Relaxed surfaces of Na5Ir4O12 (P-1)

Miller indices refer to the conventional cell with roughly a = 5.3 Å, b = 5.3 Å, c = 10.6 Å, alpha = 94.8°, beta = 94.8°, gamma = 120.0°. A slab's termination, or an adsorbate's site, needn't be the most stable one. Unless it was free, the lattice is the bulk crystal's, which may come from another functional.

A (001) slab with O added as an adsorbate (16 Ir, 20 Na and 49 O atoms), relaxed in RPBE with the first 48 atoms held:
85
Lattice="5.4687 0 0 0.0329 18.9569 0 0 0 24.3505" pbc="T T F"
Na 4.558 1.616 6.549
Na 1.832 6.355 6.55
Na 4.574 11.095 6.549
Na 1.848 15.834 6.55
O 1.302 1.618 7.163
O 3.456 3.535 7.163
O 0.723 4.44 7.17
O 4.045 6.357 7.163
O 0.729 8.275 7.163
O 3.466 9.18 7.17
O 1.319 11.097 7.163
O 3.472 13.014 7.163
O 0.739 13.919 7.17
O 4.062 15.836 7.163
O 0.746 17.753 7.163
O 3.482 18.658 7.17
Ir 1.819 0.042 8.23
Ir 1.832 3.198 8.23
Ir 4.562 4.781 8.23
Ir 4.574 7.937 8.23
Ir 1.835 9.52 8.23
Ir 1.848 12.676 8.23
Ir 4.578 14.26 8.23
Ir 4.591 17.415 8.23
O 2.496 1.617 9.327
O 0.113 3.386 9.331
O 2.86 4.57 9.327
O 5.239 6.356 9.327
O 2.856 8.125 9.331
O 0.133 9.309 9.327
O 2.512 11.095 9.327
O 0.129 12.864 9.331
O 2.876 14.048 9.327
O 5.255 15.835 9.327
O 2.872 17.603 9.331
O 0.15 18.787 9.327
Na 3.652 0.053 10.925
Na 0.814 1.694 10.925
Na 3.765 3.151 10.926
Na 0.927 4.792 10.925
Na 3.557 6.434 10.925
Na 1.039 7.89 10.926
Na 3.669 9.531 10.925
Na 0.83 11.173 10.925
Na 3.782 12.629 10.926
Na 0.943 14.271 10.925
Na 3.573 15.912 10.925
Na 1.055 17.368 10.926
O 1.683 0.311 12.478
O 1.704 6.173 12.482
O 4.855 8.044 12.473
O 1.757 9.793 12.51
O 4.494 10.979 12.502
O 2.097 12.711 12.524
O 4.491 14.455 12.507
O 1.774 15.647 12.503
O 4.868 17.378 12.465
O 4.447 1.436 12.578
O 4.441 5.051 12.599
O 2.221 3.239 12.762
Ir 0.015 6.492 13.603
Ir 0.061 9.602 13.6
Ir 2.788 11.145 13.614
Ir 2.796 14.272 13.613
Ir 0.061 15.816 13.596
Ir 0.046 18.929 13.591
Ir 2.755 1.535 13.719
Ir 2.767 4.934 13.732
O 3.804 0.075 14.581
O 3.812 6.397 14.603
O 0.616 8.047 14.642
O 0.629 17.378 14.634
O 1.101 1.184 14.706
O 1.102 5.281 14.71
O 3.918 9.939 14.678
O 1.183 10.801 14.705
O 3.32 12.711 14.689
O 1.186 14.622 14.697
O 3.923 15.484 14.681
O 3.478 2.51 15.254
O 3.468 3.952 15.266
Na 0.061 12.713 15.279
Na 0.295 3.234 15.381
Na 2.721 8.172 15.47
Na 2.738 17.266 15.457

A (001) slab with O added as an adsorbate (16 Ir, 20 Na and 49 O atoms), relaxed in RPBE with the first 48 atoms held:
85
Lattice="5.4687 0 0 0.0329 18.9569 0 0 0 24.3505" pbc="T T F"
Na 4.558 1.616 6.549
Na 1.832 6.355 6.55
Na 4.574 11.095 6.549
Na 1.848 15.834 6.55
O 1.302 1.618 7.163
O 3.456 3.535 7.163
O 0.723 4.44 7.17
O 4.045 6.357 7.163
O 0.729 8.275 7.163
O 3.466 9.18 7.17
O 1.319 11.097 7.163
O 3.472 13.014 7.163
O 0.739 13.919 7.17
O 4.062 15.836 7.163
O 0.746 17.753 7.163
O 3.482 18.658 7.17
Ir 1.819 0.042 8.23
Ir 1.832 3.198 8.23
Ir 4.562 4.781 8.23
Ir 4.574 7.937 8.23
Ir 1.835 9.52 8.23
Ir 1.848 12.676 8.23
Ir 4.578 14.26 8.23
Ir 4.591 17.415 8.23
O 2.496 1.617 9.327
O 0.113 3.386 9.331
O 2.86 4.57 9.327
O 5.239 6.356 9.327
O 2.856 8.125 9.331
O 0.133 9.309 9.327
O 2.512 11.095 9.327
O 0.129 12.864 9.331
O 2.876 14.048 9.327
O 5.255 15.835 9.327
O 2.872 17.603 9.331
O 0.15 18.787 9.327
Na 3.652 0.053 10.925
Na 0.814 1.694 10.925
Na 3.765 3.151 10.926
Na 0.927 4.792 10.925
Na 3.557 6.434 10.925
Na 1.039 7.89 10.926
Na 3.669 9.531 10.925
Na 0.83 11.173 10.925
Na 3.782 12.629 10.926
Na 0.943 14.271 10.925
Na 3.573 15.912 10.925
Na 1.055 17.368 10.926
O 1.709 0.298 12.511
O 4.466 1.452 12.518
O 4.465 5.028 12.524
O 1.731 6.181 12.509
O 4.838 7.971 12.519
O 1.742 9.758 12.524
O 4.49 10.939 12.519
O 2.104 12.709 12.528
O 4.486 14.496 12.524
O 1.762 15.676 12.519
O 4.854 17.447 12.518
O 2.105 3.232 12.567
Ir 0.011 0.074 13.62
Ir 2.728 1.625 13.633
Ir 2.741 4.834 13.634
Ir 0.016 6.382 13.622
Ir 0.043 9.541 13.62
Ir 2.773 11.128 13.622
Ir 2.785 14.285 13.622
Ir 0.046 15.871 13.619
O 3.826 0.353 14.646
O 1.096 1.334 14.687
O 3.398 3.231 14.737
O 1.103 5.126 14.682
O 3.836 6.108 14.656
O 0.561 7.965 14.681
O 3.883 9.884 14.679
O 1.152 10.783 14.693
O 3.303 12.708 14.689
O 1.158 14.633 14.686
O 3.893 15.532 14.687
O 0.579 17.453 14.679
Na 0.052 12.71 15.289
Na 2.755 8.005 15.368
Na 2.772 17.417 15.367
Na 0.265 3.232 15.839
O 3.23 3.232 16.127

A (001) slab with O2H added as an adsorbate (1 H, 16 Ir, 20 Na and 50 O atoms), relaxed in RPBE with the first 48 atoms held:
87
Lattice="5.4687 0 0 0.0329 18.9569 0 0 0 24.3505" pbc="T T F"
Na 4.558 1.616 6.549
Na 1.832 6.355 6.55
Na 4.574 11.095 6.549
Na 1.848 15.834 6.55
O 1.302 1.618 7.163
O 3.456 3.535 7.163
O 0.723 4.44 7.17
O 4.045 6.357 7.163
O 0.729 8.275 7.163
O 3.466 9.18 7.17
O 1.319 11.097 7.163
O 3.472 13.014 7.163
O 0.739 13.919 7.17
O 4.062 15.836 7.163
O 0.746 17.753 7.163
O 3.482 18.658 7.17
Ir 1.819 0.042 8.23
Ir 1.832 3.198 8.23
Ir 4.562 4.781 8.23
Ir 4.574 7.937 8.23
Ir 1.835 9.52 8.23
Ir 1.848 12.676 8.23
Ir 4.578 14.26 8.23
Ir 4.591 17.415 8.23
O 2.496 1.617 9.327
O 0.113 3.386 9.331
O 2.86 4.57 9.327
O 5.239 6.356 9.327
O 2.856 8.125 9.331
O 0.133 9.309 9.327
O 2.512 11.095 9.327
O 0.129 12.864 9.331
O 2.876 14.048 9.327
O 5.255 15.835 9.327
O 2.872 17.603 9.331
O 0.15 18.787 9.327
Na 3.652 0.053 10.925
Na 0.814 1.694 10.925
Na 3.765 3.151 10.926
Na 0.927 4.792 10.925
Na 3.557 6.434 10.925
Na 1.039 7.89 10.926
Na 3.669 9.531 10.925
Na 0.83 11.173 10.925
Na 3.782 12.629 10.926
Na 0.943 14.271 10.925
Na 3.573 15.912 10.925
Na 1.055 17.368 10.926
O 1.722 0.286 12.529
O 4.466 1.456 12.522
O 2.091 3.236 12.53
O 4.457 5.025 12.527
O 1.726 6.186 12.516
O 4.838 7.965 12.515
O 1.718 9.77 12.515
O 4.47 10.923 12.525
O 2.117 12.708 12.519
O 4.481 14.503 12.525
O 1.761 15.67 12.525
O 4.854 17.446 12.531
Ir 0.023 0.067 13.626
Ir 2.753 1.656 13.626
Ir 2.757 4.816 13.626
Ir 0.018 6.395 13.623
Ir 0.039 9.541 13.618
Ir 2.756 11.13 13.621
Ir 2.787 14.278 13.626
Ir 0.046 15.863 13.627
O 3.859 0.405 14.682
O 1.125 1.323 14.688
O 3.287 3.237 14.688
O 1.125 5.15 14.686
O 3.857 6.073 14.674
O 0.582 7.972 14.657
O 3.847 9.845 14.676
O 1.113 10.828 14.661
O 3.325 12.7 14.68
O 1.149 14.606 14.677
O 3.89 15.528 14.694
O 0.58 17.446 14.69
Na 0.026 3.239 15.384
Na 2.791 17.447 15.359
Na 0.054 12.729 15.518
Na 2.697 7.881 15.762
H 4.032 10.153 16.316
O 4.059 10.198 17.327
O 3.417 9.036 17.703

A (001) slab (16 Ir, 20 Na and 48 O atoms), relaxed in RPBE with the first 48 atoms held:
84
Lattice="5.4687 0 0 0.0329 18.9569 0 0 0 24.3505" pbc="T T F"
Na 4.558 1.616 6.549
Na 1.832 6.355 6.55
Na 4.574 11.095 6.549
Na 1.848 15.834 6.55
O 1.302 1.618 7.163
O 3.456 3.535 7.163
O 0.723 4.44 7.17
O 4.045 6.357 7.163
O 0.729 8.275 7.163
O 3.466 9.18 7.17
O 1.319 11.097 7.163
O 3.472 13.014 7.163
O 0.739 13.919 7.17
O 4.062 15.836 7.163
O 0.746 17.753 7.163
O 3.482 18.658 7.17
Ir 1.819 0.042 8.23
Ir 1.832 3.198 8.23
Ir 4.562 4.781 8.23
Ir 4.574 7.937 8.23
Ir 1.835 9.52 8.23
Ir 1.848 12.676 8.23
Ir 4.578 14.26 8.23
Ir 4.591 17.415 8.23
O 2.496 1.617 9.327
O 0.113 3.386 9.331
O 2.86 4.57 9.327
O 5.239 6.356 9.327
O 2.856 8.125 9.331
O 0.133 9.309 9.327
O 2.512 11.095 9.327
O 0.129 12.864 9.331
O 2.876 14.048 9.327
O 5.255 15.835 9.327
O 2.872 17.603 9.331
O 0.15 18.787 9.327
Na 3.652 0.053 10.925
Na 0.814 1.694 10.925
Na 3.765 3.151 10.926
Na 0.927 4.792 10.925
Na 3.557 6.434 10.925
Na 1.039 7.89 10.926
Na 3.669 9.531 10.925
Na 0.83 11.173 10.925
Na 3.782 12.629 10.926
Na 0.943 14.271 10.925
Na 3.573 15.912 10.925
Na 1.055 17.368 10.926
O 1.719 0.274 12.524
O 4.466 1.459 12.521
O 2.082 3.229 12.528
O 4.465 5.013 12.525
O 1.743 6.197 12.523
O 4.827 7.964 12.525
O 1.733 9.752 12.525
O 4.48 10.937 12.521
O 2.097 12.706 12.526
O 4.48 14.49 12.525
O 1.759 15.676 12.521
O 4.841 17.443 12.524
Ir 0.017 0.062 13.622
Ir 2.747 1.645 13.623
Ir 2.763 4.802 13.625
Ir 0.025 6.385 13.625
Ir 0.032 9.54 13.623
Ir 2.761 11.123 13.623
Ir 2.778 14.28 13.623
Ir 0.039 15.863 13.622
O 3.856 0.402 14.682
O 1.124 1.306 14.691
O 3.275 3.224 14.691
O 1.137 5.149 14.688
O 3.87 6.047 14.691
O 0.552 7.966 14.691
O 3.867 9.875 14.679
O 1.138 10.783 14.691
O 3.289 12.702 14.69
O 1.151 14.626 14.685
O 3.887 15.521 14.691
O 0.565 17.443 14.69
Na 0.026 3.229 15.294
Na 2.764 7.96 15.332
Na 0.036 12.711 15.286
Na 2.78 17.439 15.293
